Relaxed surfaces of Pd2ZrGe (P63/mmc)

Miller indices refer to the conventional cell with roughly a = 4.3 Å, c = 8.6 Å. A slab's termination, or an adsorbate's site, needn't be the most stable one. Unless it was free, the lattice is the bulk crystal's, which may come from another functional.

A (11-20) slab (16 Ge, 32 Pd and 16 Zr atoms), relaxed in r2SCAN:
64
Lattice="8.5507 0 0 0 14.8607 0 0 0 21.4349" pbc="T T F"
Ge 4.903 7.642 7.284
Ge 7.909 7.642 7.284
Pd 0.636 2.385 7.368
Pd 3.626 2.385 7.368
Pd 4.891 5.135 7.401
Pd 7.922 5.135 7.401
Pd 0.691 9.92 7.434
Pd 3.571 9.92 7.434
Ge 0.715 14.753 7.444
Ge 3.548 14.753 7.444
Zr 6.406 10.076 7.686
Zr 2.131 12.304 7.716
Pd 5.035 12.509 7.693
Pd 7.778 12.509 7.693
Zr 6.406 2.818 7.89
Zr 2.131 4.685 7.96
Zr 2.131 8.804 9.45
Pd 4.998 1.151 9.485
Pd 7.815 1.151 9.485
Ge 0.021 3.699 9.523
Ge 4.241 3.699 9.523
Zr 6.406 6.209 9.516
Pd 0.738 6.433 9.528
Pd 3.524 6.433 9.528
Ge 0.131 11.185 9.587
Ge 4.131 11.185 9.587
Zr 2.131 1.472 9.722
Pd 5.032 8.744 9.67
Pd 7.78 8.744 9.67
Pd 0.739 13.68 9.813
Pd 3.523 13.68 9.813
Zr 6.406 13.644 9.914
Zr 2.131 4.926 11.468
Pd 5.014 4.89 11.569
Pd 7.799 4.89 11.569
Zr 6.406 2.238 11.66
Pd 0.757 9.827 11.711
Pd 3.505 9.827 11.711
Ge 4.406 7.386 11.795
Ge 8.406 7.386 11.795
Ge 4.296 0.011 11.859
Ge 8.517 0.011 11.859
Pd 0.723 2.559 11.897
Pd 3.539 2.559 11.897
Zr 6.406 9.767 11.932
Pd 5.013 12.137 11.854
Pd 7.799 12.137 11.854
Zr 2.131 12.362 11.866
Zr 6.406 13.885 13.422
Zr 2.131 0.891 13.492
Pd 0.759 6.061 13.689
Pd 3.503 6.061 13.689
Zr 6.406 6.267 13.666
Zr 2.131 8.494 13.696
Ge 4.99 3.818 13.938
Ge 7.823 3.818 13.938
Pd 4.966 8.65 13.948
Pd 7.847 8.65 13.948
Pd 4.911 1.325 14.014
Pd 7.901 1.325 14.014
Pd 0.615 13.436 13.981
Pd 3.647 13.436 13.981
Ge 0.628 10.929 14.098
Ge 3.634 10.929 14.098

A (11-20) slab with H added as an adsorbate (16 Ge, 1 H, 32 Pd and 16 Zr atoms), relaxed in r2SCAN with the first 32 atoms held:
65
Lattice="8.5507 0 0 0 14.8607 0 0 0 21.4349" pbc="T T F"
Ge 4.903 7.642 6.034
Ge 7.909 7.642 6.034
Pd 0.636 2.385 6.118
Pd 3.626 2.385 6.118
Pd 4.891 5.135 6.151
Pd 7.922 5.135 6.151
Pd 0.691 9.92 6.184
Pd 3.571 9.92 6.184
Ge 0.715 14.753 6.194
Ge 3.548 14.753 6.194
Zr 6.406 10.076 6.436
Pd 5.035 12.509 6.443
Pd 7.778 12.509 6.443
Zr 2.131 12.304 6.466
Zr 6.406 2.818 6.64
Zr 2.131 4.685 6.71
Pd 4.998 1.151 8.235
Pd 7.815 1.151 8.235
Zr 2.131 8.804 8.2
Ge 0.021 3.699 8.273
Ge 4.241 3.699 8.273
Zr 6.406 6.209 8.266
Pd 0.738 6.433 8.278
Pd 3.524 6.433 8.278
Ge 0.131 11.185 8.337
Ge 4.131 11.185 8.337
Pd 5.032 8.744 8.42
Pd 7.78 8.744 8.42
Zr 2.131 1.472 8.472
Pd 0.739 13.68 8.563
Pd 3.523 13.68 8.563
Zr 6.406 13.644 8.664
Zr 2.131 4.916 10.208
Pd 5.014 4.869 10.313
Pd 7.799 4.869 10.313
Zr 6.406 2.225 10.41
Ge 4.411 7.372 10.541
Ge 8.402 7.372 10.541
Pd 0.741 9.805 10.495
Pd 3.521 9.805 10.495
Ge 4.299 0.01 10.606
Ge 8.514 0.01 10.606
Pd 0.725 2.545 10.648
Pd 3.538 2.545 10.648
Pd 5.019 12.116 10.598
Pd 7.794 12.116 10.598
Zr 2.131 12.351 10.584
Zr 6.406 9.729 10.691
Zr 2.131 0.889 12.248
Zr 6.406 13.888 12.156
Pd 0.757 6.054 12.431
Pd 3.505 6.054 12.431
Zr 6.406 6.284 12.397
Zr 2.131 8.465 12.458
Ge 4.996 3.827 12.685
Ge 7.817 3.827 12.685
Pd 0.615 13.434 12.708
Pd 3.647 13.434 12.708
Pd 4.912 1.329 12.771
Pd 7.901 1.329 12.771
Pd 4.938 8.699 12.758
Pd 7.875 8.699 12.758
Ge 0.714 10.937 12.863
Ge 3.548 10.937 12.863
H 6.406 8.194 13.65

A (11-20) slab with H added as an adsorbate (16 Ge, 1 H, 32 Pd and 16 Zr atoms), relaxed in r2SCAN with the first 32 atoms held:
65
Lattice="8.5507 0 0 0 14.8607 0 0 0 21.4349" pbc="T T F"
Ge 4.903 7.642 6.034
Ge 7.909 7.642 6.034
Pd 0.636 2.385 6.118
Pd 3.626 2.385 6.118
Pd 4.891 5.135 6.151
Pd 7.922 5.135 6.151
Pd 0.691 9.92 6.184
Pd 3.571 9.92 6.184
Ge 0.715 14.753 6.194
Ge 3.548 14.753 6.194
Zr 6.406 10.076 6.436
Pd 5.035 12.509 6.443
Pd 7.778 12.509 6.443
Zr 2.131 12.304 6.466
Zr 6.406 2.818 6.64
Zr 2.131 4.685 6.71
Pd 4.998 1.151 8.235
Pd 7.815 1.151 8.235
Zr 2.131 8.804 8.2
Ge 0.021 3.699 8.273
Ge 4.241 3.699 8.273
Zr 6.406 6.209 8.266
Pd 0.738 6.433 8.278
Pd 3.524 6.433 8.278
Ge 0.131 11.185 8.337
Ge 4.131 11.185 8.337
Pd 5.032 8.744 8.42
Pd 7.78 8.744 8.42
Zr 2.131 1.472 8.472
Pd 0.739 13.68 8.563
Pd 3.523 13.68 8.563
Zr 6.406 13.644 8.664
Zr 2.131 4.901 10.192
Pd 4.998 4.888 10.34
Pd 7.815 4.888 10.34
Zr 6.406 2.226 10.407
Ge 4.399 7.392 10.534
Ge 8.414 7.392 10.534
Pd 0.759 9.833 10.455
Pd 3.503 9.833 10.455
Ge 4.298 0.002 10.61
Ge 8.515 0.002 10.61
Pd 5.013 12.134 10.602
Pd 7.8 12.134 10.602
Zr 2.131 12.36 10.618
Pd 0.726 2.547 10.657
Pd 3.536 2.547 10.657
Zr 6.406 9.762 10.678
Zr 2.131 0.864 12.244
Zr 6.406 13.873 12.175
Zr 6.406 6.27 12.398
Zr 2.131 8.486 12.441
Pd 0.719 6.003 12.466
Pd 3.543 6.003 12.466
Ge 5.021 3.798 12.699
Ge 7.792 3.798 12.699
Pd 4.967 8.642 12.69
Pd 7.846 8.642 12.69
Pd 0.611 13.418 12.742
Pd 3.651 13.418 12.742
Pd 4.91 1.308 12.768
Pd 7.902 1.308 12.768
Ge 0.646 10.908 12.852
Ge 3.616 10.908 12.852
H 2.131 6.407 13.462
